Relaxed structures from a DFT study of these cases:
- tricarbonyl(trimethylenemethane)ruthenium adsorbed on a full inhibitor layer of ethanethiol (bound by EtSH → C2H5S* + ½ H2; 6.3 per nm²) on bare Ru(0001)
- the reaction Ru(tmm)(CO)3 → Ru(tmm)(CO)2* + CO* (Ru(tmm)(CO)3 = tricarbonyl(trimethylenemethane)ruthenium) at a full inhibitor layer of ethanethiol (bound by EtSH → C2H5S* + ½ H2; 6.3 per nm²) on bare Ru(0001)
- the reaction Ru(tmm)(CO)3 → C7H5O3Ru* + H* (by C-H scission; Ru(tmm)(CO)3 = tricarbonyl(trimethylenemethane)ruthenium) at a full inhibitor layer of ethanethiol (bound by EtSH → C2H5S* + ½ H2; 6.3 per nm²) on bare Ru(0001)
- the reaction [C2H5S]* + Ru(tmm)(CO)3 → [C2H5S]Ru(tmm)(CO)2* + CO (Ru(tmm)(CO)3 = tricarbonyl(trimethylenemethane)ruthenium) at a full inhibitor layer of ethanethiol (bound by EtSH → C2H5S* + ½ H2; 6.3 per nm²) on bare Ru(0001)
- tricarbonyl(trimethylenemethane)ruthenium adsorbed on a full inhibitor layer of ethanethiol (bound by EtSH → C2H5S* + ½ H2; 6.3 per nm²), less one molecule per cell, on bare Ru(0001)
- the reaction Ru(tmm)(CO)3 → Ru(tmm)(CO)2* + CO* (Ru(tmm)(CO)3 = tricarbonyl(trimethylenemethane)ruthenium) at a full inhibitor layer of ethanethiol (bound by EtSH → C2H5S* + ½ H2; 6.3 per nm²), less one molecule per cell, on bare Ru(0001)
- the reaction Ru(tmm)(CO)3 → C7H5O3Ru* + H* (by C-H scission; Ru(tmm)(CO)3 = tricarbonyl(trimethylenemethane)ruthenium) at a full inhibitor layer of ethanethiol (bound by EtSH → C2H5S* + ½ H2; 6.3 per nm²), less one molecule per cell, on bare Ru(0001)
- the reaction [C2H5S]* + Ru(tmm)(CO)3 → [C2H5S]Ru(tmm)(CO)2* + CO (Ru(tmm)(CO)3 = tricarbonyl(trimethylenemethane)ruthenium) at a full inhibitor layer of ethanethiol (bound by EtSH → C2H5S* + ½ H2; 6.3 per nm²), less one molecule per cell, on bare Ru(0001)

They can include metastable forms and reference structures, such as a clean host or a free molecule. Learned potentials proposed many of the starting structures, and made any amorphous part.

A slab (C25H51O3Ru101S9), relaxed in r2SCAN+rVV10 with the first 50 atoms held:
189
Lattice="13.485 0 0 -6.7425 11.6784 0 0 0 30" pbc="T T F"
Ru 0 1.557 6
Ru 2.697 1.557 6
Ru 5.394 1.557 6
Ru 8.091 1.557 6
Ru 10.788 1.557 6
Ru -1.349 3.893 6
Ru 1.348 3.893 6
Ru 4.045 3.893 6
Ru 6.742 3.893 6
Ru 9.439 3.893 6
Ru -2.697 6.229 6
Ru 0 6.229 6
Ru 2.697 6.229 6
Ru 5.394 6.229 6
Ru 8.091 6.229 6
Ru -4.046 8.564 6
Ru -1.349 8.564 6
Ru 1.348 8.564 6
Ru 4.045 8.564 6
Ru 6.742 8.564 6
Ru -5.394 10.9 6
Ru -2.697 10.9 6
Ru 0 10.9 6
Ru 2.697 10.9 6
Ru 5.394 10.9 6
Ru 1.348 0.779 8.126
Ru 4.045 0.779 8.126
Ru 6.742 0.779 8.126
Ru 9.439 0.779 8.126
Ru 12.136 0.779 8.126
Ru 0 3.114 8.126
Ru 2.697 3.114 8.126
Ru 5.394 3.114 8.126
Ru 8.091 3.114 8.126
Ru 10.788 3.114 8.126
Ru -1.349 5.45 8.126
Ru 1.348 5.45 8.126
Ru 4.045 5.45 8.126
Ru 6.742 5.45 8.126
Ru 9.439 5.45 8.126
Ru -2.697 7.786 8.126
Ru 0 7.786 8.126
Ru 2.697 7.786 8.126
Ru 5.394 7.786 8.126
Ru 8.091 7.786 8.126
Ru -4.046 10.121 8.126
Ru -1.349 10.121 8.126
Ru 1.348 10.121 8.126
Ru 4.045 10.121 8.126
Ru 6.742 10.121 8.126
Ru -0.01 1.559 10.228
Ru 2.694 1.553 10.232
Ru 5.392 1.565 10.247
Ru 8.088 1.569 10.219
Ru -1.377 3.899 10.234
Ru 1.343 3.889 10.196
Ru 4.052 3.892 10.231
Ru -2.701 6.232 10.201
Ru -0.007 6.219 10.235
Ru -4.042 8.557 10.22
Ru -1.351 8.569 10.245
Ru 6.738 8.558 10.228
Ru -5.392 10.899 10.245
Ru -2.697 10.901 10.244
Ru -0.002 10.904 10.233
Ru 2.695 10.885 10.242
Ru 10.784 1.548 10.254
Ru 6.753 3.874 10.255
Ru 9.435 3.909 10.295
Ru 2.7 6.234 10.253
Ru 5.363 6.241 10.278
Ru 8.116 6.212 10.258
Ru 1.368 8.548 10.284
Ru 4.038 8.567 10.255
Ru 5.383 10.909 10.255
Ru 0.002 3.14 12.249
Ru 1.35 0.797 12.29
Ru 4.004 0.763 12.32
Ru 6.747 0.794 12.288
Ru 9.451 0.795 12.306
Ru 12.154 0.798 12.33
Ru 2.706 3.129 12.268
Ru 5.381 3.08 12.331
Ru -1.359 5.429 12.292
Ru 1.312 5.443 12.272
Ru 6.767 5.416 12.326
Ru -2.699 7.806 12.291
Ru -0.025 7.776 12.295
Ru 8.106 7.82 12.28
Ru -4.022 10.139 12.314
Ru -1.35 10.118 12.303
Ru 4.013 10.13 12.333
Ru 6.756 10.139 12.292
Ru 1.348 10.157 12.301
Ru 10.781 3.04 12.363
Ru 8.058 3.151 12.378
Ru 4.006 5.422 12.365
Ru 5.417 7.815 12.369
Ru 9.378 5.432 12.598
Ru 2.665 7.797 12.573
H 5.342 6.239 13.275
C 8.07 4.705 13.973
S -2.535 6.348 14.004
S 6.911 8.646 14.008
S -0.02 10.98 14.032
S 0.047 1.794 14.076
S 3.987 3.711 14.094
H 7.044 5.331 14.072
S 1.268 6.738 14.13
S 9.923 1.766 14.338
S -3.327 11.152 14.313
S 3.628 8.985 14.354
H 3.904 11.342 15.217
C 8.114 4.143 15.314
H -5.518 10.927 15.275
H 11.916 0.819 15.376
H 5.843 0.965 15.449
H 0.26 3.817 15.354
H 5.989 3.819 15.448
C 10.851 0.681 15.534
H 1.832 0.868 15.469
H 3.779 1.824 15.49
H 2.335 2.834 15.519
H -1.352 3.112 15.476
H 2.317 5.147 15.51
H -2.455 8.875 15.528
H 1.485 8.915 15.479
H 2.141 10.54 15.459
C 6.618 0.222 15.639
C 3.416 2.839 15.648
C -0.285 2.897 15.576
C 2.39 9.499 15.646
C -4.642 11.503 15.567
H 7.578 0.742 15.686
C 2.07 6.185 15.714
H -0.856 8.16 15.65
C 7.481 8.451 15.73
H -4.982 8.837 15.731
C -2.474 6.738 15.797
H 3.002 6.745 15.795
H 10.188 4.44 15.871
H 7.53 7.363 15.874
C 6.925 3.654 15.963
C -1.875 8.1 16.033
H -3.511 6.67 16.124
C 9.241 4.024 16.184
H -1.907 5.936 16.273
H 7.007 2.679 16.432
H 6.434 10.17 16.529
H 9.32 3.093 16.722
H 5.595 8.631 16.731
C 6.572 9.107 16.741
H 0.257 5.742 16.805
H -1.406 10.601 16.774
C 0.07 2.305 16.924
C 1.17 6.329 16.919
C -0.423 11.058 16.855
C 10.46 0.933 16.976
C 3.817 3.399 16.994
C 2.971 9.298 17.033
H 0.311 10.268 17
C -4.156 11.194 16.969
H 9.388 0.804 17.148
H -0.332 1.299 17.05
H 1.145 2.256 17.086
H 3.599 4.461 17.087
H 0.886 7.366 17.1
H -1.863 8.301 17.109
H -3.844 10.155 17.088
H 3.433 0.151 17.24
H 4.872 3.256 17.214
H 3.227 8.257 17.23
H 3.876 9.886 17.166
H 10.741 1.932 17.309
Ru 7.694 5.173 17.308
H 10.983 0.225 17.625
C 6.007 5.986 17.644
H 6.33 0.016 17.747
H -0.354 2.931 17.716
H 6.996 9.005 17.744
H -4.957 11.383 17.689
H 3.244 2.877 17.768
H 1.696 5.968 17.807
H 2.255 9.619 17.796
O 4.959 6.404 17.895
C 8.738 6.567 18.107
O -4.149 7.386 18.66
C 7.69 3.989 18.766
O 7.647 3.267 19.661

A slab (C25H51O3Ru101S9), relaxed in r2SCAN+rVV10 with the first 50 atoms held:
189
Lattice="13.485 0 0 -6.7425 11.6784 0 0 0 30" pbc="T T F"
Ru 0 1.557 6
Ru 2.697 1.557 6
Ru 5.394 1.557 6
Ru 8.091 1.557 6
Ru 10.788 1.557 6
Ru -1.349 3.893 6
Ru 1.348 3.893 6
Ru 4.045 3.893 6
Ru 6.742 3.893 6
Ru 9.439 3.893 6
Ru -2.697 6.229 6
Ru 0 6.229 6
Ru 2.697 6.229 6
Ru 5.394 6.229 6
Ru 8.091 6.229 6
Ru -4.046 8.564 6
Ru -1.349 8.564 6
Ru 1.348 8.564 6
Ru 4.045 8.564 6
Ru 6.742 8.564 6
Ru -5.394 10.9 6
Ru -2.697 10.9 6
Ru 0 10.9 6
Ru 2.697 10.9 6
Ru 5.394 10.9 6
Ru 1.348 0.779 8.126
Ru 4.045 0.779 8.126
Ru 6.742 0.779 8.126
Ru 9.439 0.779 8.126
Ru 12.136 0.779 8.126
Ru 0 3.114 8.126
Ru 2.697 3.114 8.126
Ru 5.394 3.114 8.126
Ru 8.091 3.114 8.126
Ru 10.788 3.114 8.126
Ru -1.349 5.45 8.126
Ru 1.348 5.45 8.126
Ru 4.045 5.45 8.126
Ru 6.742 5.45 8.126
Ru 9.439 5.45 8.126
Ru -2.697 7.786 8.126
Ru 0 7.786 8.126
Ru 2.697 7.786 8.126
Ru 5.394 7.786 8.126
Ru 8.091 7.786 8.126
Ru -4.046 10.121 8.126
Ru -1.349 10.121 8.126
Ru 1.348 10.121 8.126
Ru 4.045 10.121 8.126
Ru 6.742 10.121 8.126
Ru -0.004 1.546 10.219
Ru 2.687 1.558 10.233
Ru 5.396 1.561 10.235
Ru 8.087 1.572 10.233
Ru 10.789 1.553 10.226
Ru -1.364 3.901 10.246
Ru 1.333 3.906 10.222
Ru 4.031 3.897 10.224
Ru 6.748 3.88 10.237
Ru -2.698 6.236 10.197
Ru -4.042 8.559 10.223
Ru -1.354 8.574 10.238
Ru 4.031 8.561 10.247
Ru 6.737 8.558 10.213
Ru -5.392 10.893 10.245
Ru -2.698 10.902 10.248
Ru -0.009 10.911 10.236
Ru 2.692 10.903 10.25
Ru 5.398 10.902 10.239
Ru 9.428 3.904 10.285
Ru 0.021 6.218 10.28
Ru 2.678 6.235 10.307
Ru 5.363 6.228 10.259
Ru 8.114 6.223 10.254
Ru 1.373 8.552 10.283
Ru 1.317 0.766 12.262
Ru 3.988 0.773 12.31
Ru 6.74 0.804 12.305
Ru 9.436 0.793 12.313
Ru 12.142 0.779 12.291
Ru -0.007 3.105 12.274
Ru 2.707 3.113 12.283
Ru 5.391 3.083 12.303
Ru 10.804 3.087 12.321
Ru -1.395 5.445 12.296
Ru 6.75 5.433 12.278
Ru -2.706 7.829 12.283
Ru -0.029 7.806 12.308
Ru 5.434 7.776 12.317
Ru 8.092 7.819 12.287
Ru -4.033 10.149 12.319
Ru -1.364 10.115 12.31
Ru 4.031 10.146 12.295
Ru 6.743 10.145 12.308
Ru 1.34 10.168 12.3
Ru 8.042 3.154 12.361
Ru 4.059 5.406 12.38
Ru 9.363 5.418 12.537
Ru 1.249 5.405 12.585
Ru 2.694 7.889 12.648
H 4.125 6.916 13.349
C 8.03 4.718 13.915
S -2.665 6.371 13.992
S 6.802 8.514 14.029
S -0.063 10.976 14.041
S 10.875 1.471 14.072
S 4.05 3.737 14.053
H 7.059 5.404 14.057
S 1.215 7.052 14.159
S 0.759 3.807 14.309
S -3.527 11.35 14.291
S 3.684 9.228 14.393
H 1.5 1.283 14.958
C 8.017 3.936 15.12
H -5.802 11.285 15.059
C 1.771 0.276 15.29
H -1.441 3.843 15.27
H 5.742 0.935 15.43
H 2.557 11.097 15.394
H 5.155 11.513 15.45
H -0.706 1.364 15.475
H 10.125 3.678 15.487
H 5.962 4.356 15.543
H -0.614 5.38 15.492
H -2.977 8.873 15.537
C 11.796 0.911 15.61
C -0.498 4.301 15.57
H 1.611 9.621 15.551
C 2.613 10.036 15.648
C 6.484 0.173 15.669
H 2.615 2.947 15.732
H 7.448 0.661 15.828
C 3.674 3.19 15.796
C 9.139 3.382 15.824
H 1.989 5.565 15.827
C 1.882 6.648 15.849
C -2.985 6.731 15.757
H 7.059 6.925 15.78
H 2.878 7.094 15.848
C 6.622 7.93 15.768
H 4.242 2.265 15.891
C 6.794 3.744 15.868
H 9.416 6.633 15.879
H 5.545 7.857 15.937
H -1.401 8.19 15.901
H 9.066 2.331 16.075
H 6.511 2.722 16.093
C -2.467 8.102 16.118
H -2.508 5.932 16.323
H -5.127 8.983 16.481
H 4.169 5.182 16.55
H -1.675 10.562 16.64
C 7.305 8.864 16.737
H 6.837 9.85 16.722
C 2.115 0.25 16.77
C -0.692 10.99 16.829
C 3.955 4.179 16.922
H 2.913 0.951 17.015
C 11.192 1.248 16.955
H 0.108 2.788 17.002
C -0.055 3.867 16.954
H 0.041 6.665 17.006
C 1.029 7.126 17.001
H 0.895 8.206 16.988
C 3.205 9.798 17.027
H 0.011 10.181 17.028
H 10.196 0.823 17.081
H 11.126 2.32 17.127
H 4.221 10.187 17.099
H -4.305 10.935 17.082
H -2.62 8.285 17.186
H 0.875 4.352 17.25
H 3.249 8.735 17.269
H 1.236 0.519 17.366
Ru 8.114 4.551 17.379
H 4.811 3.872 17.52
H 3.088 4.252 17.583
H 11.828 0.822 17.738
H -0.815 4.126 17.698
H -0.749 11.607 17.731
H 7.238 8.47 17.753
H 2.602 10.293 17.794
H 1.521 6.864 17.942
C 6.815 5.715 18.171
C 9.631 5.251 18.324
C 7.852 3.03 18.423
O 5.98 6.339 18.664
O -2.94 5.6 18.935
O 7.655 2.077 19.042

A slab (C18H45Ru100S9), relaxed in r2SCAN+rVV10 with the first 50 atoms held:
172
Lattice="13.485 0 0 -6.7425 11.6784 0 0 0 25" pbc="T T F"
Ru 0 1.557 6
Ru 2.697 1.557 6
Ru 5.394 1.557 6
Ru 8.091 1.557 6
Ru 10.788 1.557 6
Ru -1.349 3.893 6
Ru 1.348 3.893 6
Ru 4.045 3.893 6
Ru 6.742 3.893 6
Ru 9.439 3.893 6
Ru -2.697 6.229 6
Ru 0 6.229 6
Ru 2.697 6.229 6
Ru 5.394 6.229 6
Ru 8.091 6.229 6
Ru -4.046 8.564 6
Ru -1.349 8.564 6
Ru 1.348 8.564 6
Ru 4.045 8.564 6
Ru 6.742 8.564 6
Ru -5.394 10.9 6
Ru -2.697 10.9 6
Ru 0 10.9 6
Ru 2.697 10.9 6
Ru 5.394 10.9 6
Ru 1.348 0.779 8.126
Ru 4.045 0.779 8.126
Ru 6.742 0.779 8.126
Ru 9.439 0.779 8.126
Ru 12.136 0.779 8.126
Ru 0 3.114 8.126
Ru 2.697 3.114 8.126
Ru 5.394 3.114 8.126
Ru 8.091 3.114 8.126
Ru 10.788 3.114 8.126
Ru -1.349 5.45 8.126
Ru 1.348 5.45 8.126
Ru 4.045 5.45 8.126
Ru 6.742 5.45 8.126
Ru 9.439 5.45 8.126
Ru -2.697 7.786 8.126
Ru 0 7.786 8.126
Ru 2.697 7.786 8.126
Ru 5.394 7.786 8.126
Ru 8.091 7.786 8.126
Ru -4.046 10.121 8.126
Ru -1.349 10.121 8.126
Ru 1.348 10.121 8.126
Ru 4.045 10.121 8.126
Ru 6.742 10.121 8.126
Ru -0.006 1.547 10.233
Ru 2.692 1.564 10.243
Ru 5.393 1.565 10.239
Ru 8.09 1.569 10.233
Ru 10.795 1.55 10.226
Ru 1.34 3.904 10.234
Ru 4.034 3.9 10.235
Ru 6.751 3.888 10.237
Ru 9.431 3.89 10.248
Ru -2.703 6.234 10.219
Ru 5.375 6.232 10.246
Ru 8.091 6.222 10.246
Ru -4.039 8.562 10.229
Ru 4.034 8.557 10.239
Ru 6.736 8.56 10.225
Ru -0.012 10.906 10.234
Ru 5.401 10.906 10.247
Ru -1.351 3.895 10.254
Ru 0.016 6.218 10.286
Ru 2.673 6.241 10.303
Ru -1.353 8.567 10.25
Ru 1.371 8.551 10.291
Ru -5.393 10.891 10.251
Ru -2.695 10.899 10.252
Ru 2.69 10.902 10.251
Ru 1.325 0.764 12.27
Ru 3.994 0.774 12.313
Ru 6.743 0.804 12.301
Ru 9.428 0.785 12.309
Ru 12.152 0.774 12.318
Ru 0.009 3.106 12.296
Ru 2.714 3.108 12.306
Ru 5.441 3.104 12.316
Ru 8.046 3.134 12.286
Ru 10.781 3.111 12.306
Ru -1.395 5.447 12.307
Ru 6.76 5.426 12.274
Ru 9.379 5.419 12.331
Ru 4.08 5.458 12.342
Ru -2.713 7.808 12.303
Ru -0.024 7.801 12.323
Ru 5.419 7.76 12.308
Ru 8.097 7.786 12.283
Ru -1.365 10.109 12.318
Ru 4.038 10.125 12.288
Ru 6.746 10.146 12.319
Ru -4.033 10.15 12.324
Ru 1.335 10.166 12.304
Ru 1.265 5.406 12.584
Ru 2.717 7.861 12.595
S 10.819 1.536 14.02
S 4.119 3.841 14.003
S -2.804 6.276 14.001
S 6.815 8.473 14.023
S -0.064 10.994 14.044
S 1.287 7.039 14.162
S 0.78 3.823 14.342
S -3.569 11.38 14.292
S 3.757 9.124 14.353
H 1.482 1.363 14.93
H -5.845 11.374 15.096
H -1.462 3.919 15.244
C 1.743 0.361 15.285
H 2.561 10.994 15.271
H 5.769 0.965 15.464
H -0.6 5.431 15.487
H 1.66 9.503 15.505
C -0.511 4.348 15.566
H -2.854 8.782 15.562
C 2.65 9.952 15.583
C 6.507 0.191 15.676
C 11.436 1.181 15.723
H 12.434 1.618 15.74
H 11.544 0.095 15.75
H 7.475 0.67 15.835
C 4.252 3.497 15.806
H 2.107 5.532 15.805
C 2.005 6.617 15.835
C -3.099 6.657 15.786
H 7.096 6.884 15.761
H 3.002 7.063 15.813
C 6.682 7.894 15.772
H 4.378 2.415 15.867
H 6.344 4.007 15.904
H 9.301 6.698 15.887
H -1.362 7.934 15.923
H 5.608 7.843 15.97
C -2.429 7.963 16.149
H 3.285 3.758 16.242
H 5.254 5.335 16.315
C 5.41 4.259 16.412
H -2.723 5.803 16.355
H -5.049 8.979 16.412
H -1.631 10.521 16.596
H 10.388 2.802 16.69
C 7.4 8.828 16.719
H 6.913 9.805 16.74
C 2.126 0.392 16.755
H 9.542 1.255 16.759
C 10.526 1.724 16.802
C -0.664 10.974 16.814
H 2.931 1.105 16.941
H 0.015 2.822 17.02
C -0.11 3.904 16.962
H 0.194 6.612 17.032
C 1.172 7.09 17.006
H 1.015 8.168 16.986
C 3.24 9.816 16.976
H 0.059 10.177 16.999
H 4.238 10.256 17.034
H -4.282 11.09 17.098
H -2.555 8.178 17.215
H 0.836 4.353 17.27
H 3.33 8.771 17.277
H 1.267 0.69 17.365
H 5.511 4.018 17.474
H -0.872 4.194 17.693
H 7.396 8.425 17.736
H 2.608 10.325 17.711
H -0.76 11.562 17.732
H 10.95 1.533 17.792
H 1.686 6.846 17.941
